Relaxed point defects in ScTiAlO5 (Pnma)

Each is one defect in a periodic cell, named by the atoms that it adds and removes. Nearby atoms may have rearranged, and its site needn't be the most stable one. Unless it was free, the lattice is the bulk crystal's, which may come from another functional.

As in place of one Ti atom (Al12AsO60Sc12Ti11, charge +1), loosely relaxed in r2SCAN:
96
Lattice="0 0 9.7353 10.0529 0 0 0 11.094 0" pbc="T T T"
O 2.494 0.93 0.399
O 2.494 4.613 0.398
O 2.458 8.32 0.352
Sc 7.549 0.91 0.5
O 4.51 2.772 0.538
Sc 7.549 4.634 0.501
Sc 7.551 8.318 0.473
O 0.613 2.772 0.602
O 0.561 6.445 0.598
O 4.397 6.459 0.605
O 0.56 10.192 0.598
O 4.397 10.178 0.604
Al 0.567 8.318 1.018
Al 0.582 0.93 1.059
Al 0.582 4.614 1.06
Ti 4.463 0.901 1.228
Ti 4.463 4.642 1.229
Ti 4.464 8.318 1.204
O 8.927 8.319 1.935
O 6.154 0.897 2.02
O 8.934 0.977 1.95
O 6.154 4.646 2.02
O 8.933 4.566 1.951
O 6.149 8.319 2.004
O 1.118 8.319 2.829
O 1.123 0.935 2.857
O 3.916 0.999 2.922
O 3.917 4.544 2.923
O 1.124 4.608 2.858
O 3.905 8.319 2.9
Ti 9.482 8.318 3.638
Ti 9.481 0.93 3.664
Ti 9.481 4.614 3.663
Al 5.609 8.319 3.822
Al 5.623 0.931 3.851
Al 5.624 4.612 3.851
O 5.604 6.463 4.241
O 9.41 6.465 4.246
O 5.604 10.174 4.24
O 9.41 10.172 4.245
O 5.635 2.772 4.316
O 9.41 2.772 4.295
Sc 2.539 0.929 4.387
Sc 2.539 4.614 4.388
Sc 2.523 8.319 4.361
O 7.502 0.934 4.524
O 7.502 4.609 4.524
O 7.495 8.319 4.478
O 2.557 6.468 5.221
O 2.557 10.169 5.221
O 2.574 2.772 5.283
Sc 7.524 6.477 5.345
Sc 7.523 10.161 5.345
Sc 7.536 2.772 5.428
O 0.649 0.925 5.477
O 4.453 0.921 5.494
O 0.649 4.619 5.477
O 4.453 4.622 5.495
O 0.642 8.319 5.478
O 4.441 8.318 5.457
Al 4.472 2.772 5.924
Al 4.434 6.478 5.882
Al 4.434 10.159 5.881
Ti 0.598 2.772 6.063
Ti 0.563 6.472 6.079
Ti 0.564 10.166 6.079
O 6.138 6.497 6.8
O 6.138 10.14 6.8
O 6.157 2.772 6.93
O 8.976 2.773 6.923
O 8.923 6.467 6.883
O 8.923 10.168 6.883
O 3.888 6.491 7.703
O 3.888 10.146 7.702
O 1.205 2.772 7.774
O 3.983 2.773 7.786
O 1.106 6.434 7.788
O 1.106 10.203 7.788
Ti 5.575 6.476 8.484
Ti 5.575 10.161 8.484
As 5.589 2.772 8.58
Al 9.618 2.772 8.663
Al 9.46 6.457 8.694
Al 9.46 10.18 8.693
O 5.624 0.973 9.044
O 5.625 4.571 9.043
O 9.429 0.977 9.125
O 9.43 4.567 9.126
O 5.663 8.319 9.098
O 9.468 8.319 9.116
Sc 2.487 6.465 9.243
Sc 2.487 10.174 9.243
Sc 2.521 2.77 9.278
O 7.271 2.773 9.375
O 7.566 6.454 9.365
O 7.566 10.183 9.365

As in place of one Ti atom (Al12AsO60Sc12Ti11, charge -1), loosely relaxed in r2SCAN:
96
Lattice="0 0 9.7353 10.0529 0 0 0 11.094 0" pbc="T T T"
O 2.458 0.902 0.334
O 2.458 4.642 0.335
O 2.455 8.319 0.376
Sc 7.553 0.933 0.474
Sc 7.553 4.611 0.474
Sc 7.574 8.319 0.489
O 0.615 2.772 0.62
O 0.594 6.485 0.624
O 4.347 6.502 0.621
O 4.346 10.137 0.621
O 0.594 10.153 0.624
O 4.259 2.772 0.744
Al 0.594 0.907 1.012
Al 0.594 4.637 1.012
Al 0.598 8.319 1.036
Ti 4.466 0.923 1.192
Ti 4.466 4.621 1.192
Ti 4.462 8.319 1.227
O 8.943 0.885 1.936
O 8.943 4.658 1.935
O 6.155 0.937 2.016
O 6.155 4.606 2.016
O 6.164 8.32 2.029
O 8.946 8.319 1.953
O 1.13 0.931 2.833
O 1.13 4.614 2.833
O 3.91 0.845 2.909
O 3.91 4.698 2.91
O 1.133 8.319 2.854
O 3.916 8.319 2.933
Ti 9.49 0.92 3.633
Ti 9.49 4.623 3.632
Ti 9.491 8.319 3.655
Al 5.599 0.91 3.81
Al 5.599 4.634 3.81
Al 5.618 8.319 3.832
O 5.581 2.772 4.202
O 9.409 2.772 4.233
O 5.622 6.478 4.247
O 9.414 6.467 4.247
O 5.622 10.16 4.247
O 9.414 10.171 4.247
Sc 2.532 0.912 4.356
Sc 2.533 4.633 4.357
Sc 2.535 8.319 4.381
O 7.495 0.924 4.482
O 7.495 4.62 4.483
O 7.51 8.319 4.507
O 2.568 2.772 5.188
O 2.551 6.474 5.232
O 2.551 10.165 5.232
Sc 7.516 2.772 5.326
Sc 7.52 6.465 5.356
Sc 7.52 10.173 5.355
O 0.644 0.926 5.477
O 4.436 0.911 5.455
O 0.644 4.619 5.477
O 4.436 4.633 5.455
O 0.638 8.319 5.474
O 4.451 8.319 5.475
Al 4.416 2.772 5.821
Al 4.451 6.474 5.899
Al 4.451 10.164 5.899
Ti 0.545 2.772 6.084
Ti 0.567 6.471 6.078
Ti 0.567 10.167 6.078
O 6.084 2.773 6.707
O 6.143 6.459 6.805
O 6.143 10.179 6.804
O 8.917 2.773 6.884
O 8.929 6.472 6.88
O 8.929 10.165 6.88
O 3.879 2.773 7.671
O 3.894 6.51 7.7
O 3.894 10.127 7.7
O 1.13 2.773 7.773
O 1.121 6.509 7.775
O 1.121 10.129 7.775
As 5.542 2.772 8.387
Ti 5.584 6.496 8.524
Ti 5.584 10.141 8.524
Al 9.506 2.772 8.734
Al 9.475 6.48 8.7
Al 9.475 10.158 8.7
O 9.535 0.896 9.106
O 9.536 4.648 9.106
O 9.49 8.319 9.12
O 5.641 0.805 9.169
O 5.641 4.738 9.169
Sc 2.497 6.488 9.239
O 5.689 8.319 9.157
Sc 2.497 10.149 9.239
Sc 2.494 2.773 9.263
O 7.623 6.481 9.356
O 7.623 10.157 9.356
O 7.828 2.772 9.514

As in place of one Ti atom (Al12AsO60Sc12Ti11, atomic moments summing to 0.9 μB), loosely relaxed in r2SCAN:
96
Lattice="0 0 9.7353 10.0529 0 0 0 11.094 0" pbc="T T T"
O 2.463 0.91 0.366
O 2.463 4.634 0.366
O 2.475 8.319 0.365
Sc 7.563 0.931 0.48
Sc 7.562 4.613 0.48
Sc 7.562 8.319 0.476
O 0.592 2.772 0.618
O 0.586 6.481 0.613
O 4.389 6.471 0.6
O 0.587 10.157 0.613
O 4.389 10.167 0.6
O 4.332 2.772 0.66
Al 0.584 0.909 1.026
Al 0.584 4.635 1.026
Al 0.588 8.319 1.03
Ti 4.46 0.925 1.211
Ti 4.46 4.619 1.211
Ti 4.466 8.319 1.205
O 8.939 0.911 1.943
O 8.939 4.633 1.943
O 8.937 8.319 1.942
O 6.155 0.935 2.008
O 6.155 4.608 2.009
O 6.157 8.32 2.009
O 1.128 0.932 2.843
O 1.128 4.613 2.842
O 1.128 8.319 2.841
O 3.913 0.909 2.918
O 3.913 4.635 2.918
O 3.913 8.319 2.908
Ti 9.49 0.924 3.646
Ti 9.491 4.62 3.645
Ti 9.487 8.319 3.644
Al 5.614 0.919 3.823
Al 5.614 4.624 3.823
Al 5.615 8.319 3.821
O 5.615 6.471 4.239
O 9.413 6.467 4.245
O 5.616 10.167 4.239
O 9.414 10.171 4.245
O 5.607 2.772 4.258
O 9.408 2.772 4.256
Sc 2.533 0.92 4.372
Sc 2.533 4.624 4.372
Sc 2.533 8.319 4.366
O 7.497 0.928 4.496
O 7.497 4.616 4.497
O 7.502 8.319 4.49
O 2.58 2.772 5.236
O 2.558 6.472 5.223
O 2.558 10.166 5.223
Sc 7.525 6.471 5.346
Sc 7.525 10.167 5.347
Sc 7.53 2.772 5.364
O 0.649 0.925 5.48
O 4.446 0.916 5.472
O 0.649 4.619 5.479
O 4.446 4.627 5.472
O 0.644 8.319 5.47
O 4.449 8.319 5.464
Al 4.438 2.772 5.859
Al 4.445 6.474 5.888
Al 4.445 10.164 5.888
Ti 0.568 2.772 6.086
Ti 0.568 6.474 6.076
Ti 0.568 10.164 6.076
O 6.119 2.772 6.812
O 6.144 6.473 6.799
O 6.144 10.165 6.799
O 8.936 2.773 6.891
O 8.929 6.472 6.879
O 8.93 10.164 6.879
O 3.915 2.773 7.728
O 3.898 6.492 7.7
O 3.898 10.145 7.7
O 1.139 2.773 7.782
O 1.119 6.492 7.778
O 1.119 10.145 7.778
As 5.542 2.772 8.458
Ti 5.588 6.48 8.502
Ti 5.588 10.158 8.502
Al 9.487 2.772 8.711
Al 9.471 6.474 8.695
Al 9.471 10.164 8.695
O 5.646 0.925 9.092
O 9.503 0.91 9.115
O 5.646 4.619 9.092
O 9.503 4.634 9.116
O 5.677 8.319 9.113
O 9.467 8.319 9.113
Sc 2.497 6.477 9.238
Sc 2.497 10.161 9.238
Sc 2.473 2.772 9.282
O 7.695 2.772 9.407
O 7.585 6.464 9.356
O 7.585 10.173 9.357

As in place of one Ti atom (Al12AsO60Sc12Ti11, charge +1), loosely relaxed in HSE06:
96
Lattice="0 0 9.7353 10.0529 0 0 0 11.094 0" pbc="T T T"
O 2.462 8.319 0.336
O 2.499 0.929 0.387
O 2.499 4.614 0.387
Sc 7.549 0.908 0.507
O 4.504 2.772 0.544
Sc 7.549 4.635 0.506
Sc 7.554 8.318 0.472
O 0.622 2.772 0.6
O 0.563 6.443 0.587
O 4.395 6.46 0.6
O 0.563 10.195 0.587
O 4.395 10.177 0.599
Al 0.566 8.319 1.017
Al 0.581 0.929 1.062
Al 0.581 4.614 1.063
Ti 4.463 0.898 1.234
Ti 4.462 4.645 1.235
Ti 4.469 8.319 1.208
O 8.926 8.319 1.942
O 6.145 0.885 2.015
O 8.932 0.97 1.961
O 8.932 4.574 1.961
O 6.145 4.659 2.015
O 6.142 8.319 1.996
O 1.109 8.319 2.833
O 1.116 0.924 2.862
O 3.915 0.989 2.916
O 1.116 4.62 2.862
O 3.915 4.554 2.916
O 3.905 8.319 2.89
Ti 9.484 8.319 3.632
Ti 9.485 0.928 3.66
Ti 9.485 4.615 3.659
Al 5.609 8.319 3.82
Al 5.623 0.93 3.851
Al 5.623 4.614 3.851
O 5.609 6.463 4.248
O 9.406 6.466 4.248
O 5.608 10.174 4.249
O 9.406 10.172 4.248
O 5.641 2.772 4.321
O 9.412 2.772 4.294
Sc 2.542 0.927 4.384
Sc 2.542 4.617 4.384
Sc 2.526 8.319 4.357
O 7.51 0.934 4.534
O 7.51 4.609 4.534
O 7.501 8.319 4.491
O 2.551 6.469 5.209
O 2.551 10.169 5.21
O 2.566 2.772 5.266
Sc 7.521 6.474 5.347
Sc 7.521 10.163 5.347
Sc 7.538 2.771 5.434
O 0.654 0.925 5.473
O 4.447 0.922 5.488
O 0.654 4.619 5.473
O 4.447 4.621 5.488
O 0.645 8.319 5.477
O 4.438 8.319 5.453
Al 4.475 2.772 5.93
Al 4.435 6.477 5.882
Al 4.435 10.161 5.882
Ti 0.601 2.772 6.063
Ti 0.561 6.47 6.082
Ti 0.561 10.168 6.082
O 6.14 6.489 6.808
O 6.14 10.149 6.808
O 6.168 2.771 6.939
O 8.992 2.772 6.918
O 8.931 6.459 6.877
O 8.931 10.179 6.877
O 3.894 6.484 7.706
O 3.895 10.154 7.706
O 1.212 2.771 7.762
O 3.988 2.772 7.796
O 1.107 6.423 7.777
O 1.108 10.215 7.777
Ti 5.57 6.476 8.477
Ti 5.57 10.162 8.477
As 5.592 2.771 8.591
Al 9.633 2.772 8.659
Al 9.459 6.452 8.69
Al 9.459 10.186 8.689
O 5.619 0.973 9.049
O 5.62 4.571 9.049
O 9.421 0.984 9.134
O 9.422 4.559 9.134
O 5.665 8.319 9.096
O 9.463 8.319 9.118
Sc 2.484 6.462 9.237
Sc 2.484 10.176 9.237
Sc 2.52 2.772 9.275
O 7.246 2.772 9.409
O 7.56 6.452 9.375
O 7.56 10.185 9.375

As in place of one Ti atom (Al12AsO60Sc12Ti11, atomic moments summing to 0.9 μB), loosely relaxed in HSE06:
96
Lattice="0 0 9.7353 10.0529 0 0 0 11.094 0" pbc="T T T"
O 2.467 0.907 0.354
O 2.467 4.637 0.353
O 2.484 8.319 0.351
Sc 7.568 0.932 0.485
Sc 7.568 4.613 0.486
Sc 7.564 8.319 0.477
O 0.594 2.772 0.618
O 0.592 6.485 0.605
O 4.388 6.47 0.594
O 0.591 10.153 0.605
O 4.387 10.168 0.594
O 4.309 2.772 0.678
Al 0.583 0.904 1.029
Al 0.583 4.64 1.029
Al 0.587 8.319 1.032
Ti 4.456 0.924 1.219
Ti 4.456 4.62 1.219
Ti 4.47 8.319 1.207
O 6.144 0.93 2
O 8.938 0.899 1.954
O 6.144 4.614 2
O 8.938 4.645 1.954
O 6.15 8.319 2.002
O 8.935 8.319 1.951
O 1.121 0.919 2.848
O 1.121 4.624 2.848
O 1.12 8.319 2.848
O 3.911 0.896 2.912
O 3.912 4.648 2.912
O 3.912 8.319 2.898
Ti 9.495 0.92 3.641
Ti 9.495 4.623 3.641
Ti 9.49 8.319 3.64
Al 5.615 0.915 3.82
Al 5.615 4.628 3.82
Al 5.615 8.319 3.818
O 5.621 6.472 4.247
O 9.411 6.468 4.249
O 5.621 10.166 4.247
O 9.411 10.17 4.25
O 5.613 2.772 4.259
O 9.409 2.772 4.253
Sc 2.534 0.916 4.37
Sc 2.534 4.628 4.37
Sc 2.536 8.319 4.363
O 7.504 0.927 4.506
O 7.504 4.616 4.507
O 7.509 8.319 4.504
O 2.569 2.772 5.22
O 2.552 6.472 5.213
O 2.552 10.166 5.214
Sc 7.523 6.469 5.35
Sc 7.535 2.772 5.359
Sc 7.523 10.169 5.35
O 0.652 0.926 5.477
O 4.442 0.918 5.465
O 0.652 4.618 5.477
O 4.442 4.626 5.465
O 0.646 8.319 5.471
O 4.447 8.319 5.459
Al 4.436 2.772 5.851
Al 4.447 6.473 5.889
Al 4.447 10.165 5.889
Ti 0.566 2.772 6.091
Ti 0.565 6.472 6.081
Ti 0.565 10.166 6.081
O 6.125 2.771 6.811
O 6.146 6.464 6.808
O 6.146 10.175 6.808
O 8.943 2.772 6.884
O 8.937 6.463 6.873
O 8.937 10.176 6.874
O 3.916 2.772 7.733
O 3.907 6.48 7.703
O 3.907 10.158 7.703
O 1.137 2.772 7.777
O 1.121 6.485 7.768
O 1.121 10.154 7.768
As 5.539 2.772 8.452
Ti 5.586 6.477 8.498
Ti 5.586 10.161 8.498
Al 9.486 2.772 8.714
Al 9.472 6.473 8.692
Al 9.472 10.166 8.692
O 5.646 0.93 9.094
O 9.502 0.908 9.125
O 5.647 4.614 9.094
O 9.502 4.636 9.125
O 5.679 8.319 9.11
O 9.462 8.319 9.116
Sc 2.495 6.477 9.233
Sc 2.495 10.161 9.233
Sc 2.464 2.772 9.288
O 7.708 2.772 9.43
O 7.576 6.463 9.367
O 7.576 10.175 9.367

As in place of one Ti atom (Al12AsO60Sc12Ti11, charge -1), loosely relaxed in HSE06:
96
Lattice="0 0 9.7353 10.0529 0 0 0 11.094 0" pbc="T T T"
O 2.462 0.9 0.322
O 2.462 4.644 0.322
O 2.46 8.319 0.361
Sc 7.557 0.93 0.479
Sc 7.557 4.613 0.48
Sc 7.576 8.319 0.494
O 0.619 2.772 0.617
O 0.599 6.488 0.616
O 4.337 6.505 0.621
O 0.599 10.15 0.616
O 4.337 10.132 0.621
O 4.242 2.772 0.757
Al 0.591 0.902 1.011
Al 0.591 4.642 1.011
Al 0.598 8.319 1.037
Ti 4.465 0.922 1.198
Ti 4.464 4.622 1.198
Ti 4.462 8.319 1.231
O 8.942 0.873 1.947
O 8.941 4.671 1.947
O 6.146 0.93 2.009
O 6.146 4.614 2.009
O 6.154 8.319 2.025
O 8.946 8.319 1.964
O 1.122 0.918 2.836
O 1.122 4.626 2.836
O 3.91 0.835 2.902
O 3.909 4.709 2.902
O 1.125 8.319 2.861
O 3.914 8.319 2.927
Ti 9.494 0.916 3.628
Ti 9.494 4.628 3.628
Ti 9.494 8.319 3.653
Al 5.6 0.907 3.805
Al 5.6 4.637 3.805
Al 5.617 8.319 3.83
O 5.587 2.772 4.2
O 9.41 2.772 4.228
O 5.628 6.479 4.256
O 9.411 6.468 4.251
O 5.628 10.159 4.256
O 9.411 10.17 4.251
Sc 2.534 0.908 4.351
Sc 2.534 4.637 4.351
Sc 2.538 8.319 4.379
O 7.503 0.922 4.493
O 7.503 4.622 4.492
O 7.517 8.319 4.523
O 2.564 2.772 5.172
O 2.545 6.474 5.221
O 2.545 10.165 5.221
Sc 7.522 2.772 5.319
O 4.432 0.911 5.446
O 4.432 4.633 5.446
Sc 7.517 6.464 5.361
Sc 7.517 10.174 5.361
O 0.649 0.927 5.474
O 0.649 4.617 5.474
O 0.64 8.319 5.475
O 4.448 8.319 5.472
Al 4.418 2.772 5.811
Al 4.454 6.473 5.904
Al 4.454 10.165 5.904
Ti 0.545 2.772 6.087
Ti 0.564 6.469 6.081
Ti 0.564 10.17 6.081
O 6.088 2.773 6.698
O 6.145 6.451 6.816
O 6.145 10.188 6.816
O 8.928 2.772 6.874
O 8.938 6.462 6.874
O 8.938 10.176 6.874
O 3.884 2.772 7.671
O 3.902 6.505 7.705
O 3.902 10.132 7.705
O 1.128 2.772 7.765
O 1.122 6.501 7.764
O 1.122 10.137 7.764
As 5.542 2.772 8.374
Ti 5.581 6.495 8.525
Ti 5.581 10.143 8.525
Al 9.505 2.772 8.736
Al 9.475 6.479 8.7
Al 9.475 10.159 8.7
O 9.531 0.893 9.113
O 9.53 4.651 9.113
O 9.485 8.319 9.123
O 5.641 0.792 9.18
O 5.641 4.751 9.179
Sc 2.494 6.489 9.233
O 5.692 8.319 9.16
Sc 2.494 10.149 9.233
Sc 2.487 2.772 9.267
O 7.618 6.482 9.368
O 7.619 10.155 9.368
O 7.839 2.772 9.531
